Relaxed structures: P63/mmc Ti2AlN(0001) on P4/mmm BaNb7O9(001)

12 cells of Ti2AlN(0001) on 5 of BaNb7O9(001), with [11-20] along [110]; the film is strained by −0.4% and −4.2% in the plane and +1.4% along its normal. The learned potential PET-MAD placed the film on the substrate, for up to three pairs of terminations. DFT then relaxed up to 6 Å on each side of the interface, with the rest of the substrate held and the rest of the film rigid, and the same atoms of each slab alone.

The interface (24 Al, 5 Ba, 24 N, 35 Nb, 45 O and 48 Ti atoms), relaxed in r2SCAN+rVV10:
181
Lattice="4.1912 4.1912 0 -12.5736 8.3824 0 0 0 38.4" pbc="T T F"
O -2.102 2.096 7.271
O 2.09 2.096 7.271
O -6.293 6.287 7.271
O -2.102 6.287 7.271
O -6.293 10.478 7.271
Ba 0.002 0.002 7.376
Ba -4.19 4.193 7.376
Ba 0.002 4.193 7.376
Ba -8.381 8.384 7.376
Ba -4.19 8.384 7.376
O 0 2.099 9.206
O -2.097 4.191 9.206
O 2.094 4.191 9.206
O -8.383 6.29 9.206
O -4.192 6.29 9.206
O 0 6.29 9.206
O -10.48 8.383 9.206
O -6.289 8.383 9.206
O -2.098 8.383 9.206
O -8.383 10.481 9.206
Nb -2.095 2.097 9.318
Nb 2.096 2.097 9.318
Nb -6.287 6.288 9.318
Nb -2.095 6.288 9.318
Nb -6.287 10.479 9.318
Nb 0 2.093 11.312
Nb -6.285 4.19 11.313
Nb -2.094 4.189 11.313
Nb 2.098 4.189 11.313
Nb -8.383 6.285 11.312
Nb -4.192 6.285 11.312
Nb -0.001 6.285 11.312
Nb -10.476 8.381 11.313
Nb -6.285 8.381 11.313
Nb -8.383 10.476 11.312
O -4.191 4.19 11.398
O 0.001 4.19 11.398
O 4.192 4.19 11.398
O -8.382 8.381 11.398
O -4.191 8.381 11.398
Nb -2.098 2.095 13.438
O -0.001 2.1 13.43
O -2.103 4.197 13.414
O 2.09 4.191 13.431
O -0.008 6.291 13.414
O -10.477 8.372 13.408
Nb -10.477 10.476 13.423
O -8.374 10.476 13.408
O -8.373 6.276 13.499
Nb -6.281 6.279 13.493
O -4.194 6.289 13.481
Nb -2.115 6.304 13.46
O -6.276 8.371 13.5
O -2.1 8.383 13.482
Nb -6.265 10.455 13.451
O -0.005 0.003 15.389
O 0.002 4.187 15.41
O -8.379 8.377 15.449
Nb -0.008 2.091 15.526
O -4.198 4.195 15.482
Nb -2.099 4.187 15.492
Nb 2.098 4.198 15.527
Nb 0.002 6.287 15.491
Nb -10.472 8.378 15.482
O -4.183 8.372 15.537
Nb -8.378 10.471 15.482
Nb -6.29 4.207 15.631
Nb -8.386 6.284 15.645
Nb -4.209 6.287 15.628
Nb -6.285 8.385 15.646
Nb -2.076 2.074 17.393
Nb 2.092 2.096 17.412
Nb -1.976 6.165 17.534
Nb -6.278 6.276 17.537
Nb -6.405 10.595 17.465
O -2.046 4.115 17.599
O 0.074 6.237 17.598
O -10.566 8.44 17.587
O -8.441 10.569 17.586
O 0.002 2.11 17.739
O 2.077 4.188 17.739
O -6.202 4.172 17.874
O -4.175 6.196 17.871
O -8.437 6.333 18.138
O -6.331 8.435 18.134
Ti -4.589 4.594 19.528
Ti -1.024 1.025 19.613
Ti 1.086 3.106 19.62
Ti -1.759 3.913 19.63
Ti 0.279 5.951 19.629
Ti -7.897 7.899 19.629
Ti -10.704 8.634 19.633
Ti -8.632 10.705 19.632
Ti -7.29 5.176 19.755
Ti -5.174 7.293 19.755
Ti -5.8 9.993 19.803
Ti -2.463 6.658 19.927
N -0.561 2.64 20.781
N -3.35 3.352 20.807
N 1.553 4.754 20.78
N -8.191 12.383 20.776
N -6.094 4.068 20.945
N -4.065 6.097 20.944
N -6.807 6.809 20.947
N -9.582 7.499 20.862
N -7.497 9.584 20.862
N -10.308 10.31 20.862
N -1.253 5.445 20.959
N -4.685 8.878 20.994
Ti 0.632 1.453 21.991
Ti -2.16 2.161 21.985
Ti 2.74 3.561 21.991
Ti -0.048 4.239 22.017
Ti -9.133 9.134 22.028
Ti -7.044 11.237 22.02
Ti -2.879 4.927 22.077
Ti -5.653 5.656 22.102
Ti -8.438 6.362 22.101
Ti -0.734 7.072 22.078
Ti -3.552 7.745 22.142
Ti -6.36 8.44 22.101
Al -0.965 0.968 24.316
Al 1.131 3.064 24.316
Al -1.664 3.763 24.316
Al -4.458 4.461 24.316
Al -7.252 5.16 24.316
Al 0.432 5.858 24.316
Al -2.362 6.557 24.316
Al -5.156 7.255 24.316
Al -7.95 7.954 24.316
Al -10.745 8.652 24.316
Al -5.855 10.049 24.316
Al -8.649 10.748 24.316
Ti 0.656 1.444 26.542
Ti -2.138 2.142 26.542
Ti 2.752 3.539 26.542
Ti -0.042 4.238 26.542
Ti -2.836 4.936 26.542
Ti -5.631 5.635 26.542
Ti -8.425 6.333 26.542
Ti -0.741 7.032 26.542
Ti -3.535 7.73 26.542
Ti -6.329 8.429 26.542
Ti -9.123 9.127 26.542
Ti -7.028 11.223 26.542
N -0.513 2.615 27.73
N -3.307 3.313 27.73
N 1.583 4.71 27.73
N -1.212 5.409 27.73
N -4.006 6.107 27.73
N -6.8 6.806 27.73
N -9.594 7.505 27.73
N -1.91 8.203 27.73
N -4.704 8.902 27.73
N -7.498 9.6 27.73
N -10.293 10.299 27.73
N -8.197 12.394 27.73
Ti -0.984 0.989 28.919
Ti 1.112 3.085 28.919
Ti -1.682 3.783 28.919
Ti -4.476 4.482 28.919
Ti -7.27 5.18 28.919
Ti 0.414 5.879 28.919
Ti -2.381 6.577 28.919
Ti -5.175 7.276 28.919
Ti -7.969 7.974 28.919
Ti -10.763 8.673 28.919
Ti -5.873 10.07 28.919
Ti -8.667 10.768 28.919
Al 0.637 1.466 31.166
Al -2.157 2.165 31.166
Al 2.732 3.562 31.166
Al -0.062 4.261 31.166
Al -2.856 4.959 31.166
Al -5.65 5.658 31.166
Al -8.444 6.356 31.166
Al -0.76 7.055 31.166
Al -3.554 7.753 31.166
Al -6.348 8.452 31.166
Al -9.143 9.15 31.166
Al -7.047 11.246 31.166

The strained slab of P63/mmc Ti2AlN(0001) alone (24 Al, 24 N and 48 Ti atoms), relaxed in r2SCAN+rVV10:
96
Lattice="4.1912 4.1912 0 -12.5736 8.3824 0 0 0 25.6" pbc="T T F"
Ti -1.025 1.033 7.07
Ti 1.071 3.128 7.07
Ti -1.723 3.827 7.07
Ti -4.517 4.526 7.07
Ti -7.312 5.224 7.07
Ti 0.372 5.923 7.07
Ti -2.422 6.621 7.07
Ti -5.216 7.32 7.07
Ti -8.01 8.018 7.07
Ti -10.804 8.717 7.07
Ti -5.915 10.114 7.07
Ti -8.709 10.812 7.07
N -0.555 2.657 8.232
N -3.35 3.356 8.232
N 1.54 4.753 8.232
N -1.254 5.452 8.232
N -4.048 6.15 8.232
N -6.842 6.849 8.232
N -9.636 7.547 8.232
N -1.953 8.246 8.232
N -4.747 8.944 8.232
N -7.541 9.643 8.232
N -10.335 10.341 8.232
N -8.239 12.437 8.232
Ti 0.611 1.49 9.418
Ti -2.183 2.188 9.418
Ti 2.707 3.585 9.418
Ti -0.087 4.284 9.418
Ti -2.881 4.982 9.418
Ti -5.676 5.681 9.418
Ti -8.47 6.38 9.418
Ti -0.786 7.078 9.418
Ti -3.58 7.777 9.418
Ti -6.374 8.475 9.418
Ti -9.168 9.174 9.418
Ti -7.072 11.269 9.418
Al -0.997 1.005 11.679
Al 1.099 3.1 11.679
Al -1.695 3.799 11.679
Al -4.489 4.498 11.679
Al -7.284 5.196 11.679
Al 0.4 5.895 11.679
Al -2.394 6.593 11.679
Al -5.188 7.292 11.679
Al -7.982 7.99 11.679
Al -10.776 8.689 11.679
Al -5.887 10.086 11.679
Al -8.681 10.784 11.679
Ti 0.625 1.48 13.906
Ti -2.17 2.179 13.906
Ti 2.72 3.576 13.906
Ti -0.074 4.274 13.906
Ti -2.868 4.973 13.906
Ti -5.662 5.671 13.906
Ti -8.456 6.37 13.906
Ti -0.773 7.068 13.906
Ti -3.567 7.767 13.906
Ti -6.361 8.465 13.906
Ti -9.155 9.164 13.906
Ti -7.059 11.259 13.906
N -0.545 2.651 15.093
N -3.339 3.35 15.093
N 1.551 4.747 15.093
N -1.243 5.446 15.093
N -4.037 6.144 15.093
N -6.832 6.843 15.093
N -9.626 7.541 15.093
N -1.942 8.24 15.093
N -4.736 8.938 15.093
N -7.53 9.637 15.093
N -10.324 10.335 15.093
N -8.229 12.431 15.093
Ti -1.015 1.026 16.282
Ti 1.08 3.121 16.282
Ti -1.714 3.82 16.282
Ti -4.508 4.518 16.282
Ti -7.302 5.217 16.282
Ti 0.382 5.915 16.282
Ti -2.412 6.614 16.282
Ti -5.206 7.312 16.282
Ti -8.001 8.011 16.282
Ti -10.795 8.709 16.282
Ti -5.905 10.106 16.282
Ti -8.699 10.805 16.282
Al 0.605 1.503 18.53
Al -2.189 2.202 18.53
Al 2.701 3.599 18.53
Al -0.093 4.297 18.53
Al -2.888 4.996 18.53
Al -5.682 5.694 18.53
Al -8.476 6.393 18.53
Al -0.792 7.091 18.53
Al -3.586 7.79 18.53
Al -6.38 8.488 18.53
Al -9.174 9.187 18.53
Al -7.079 11.283 18.53
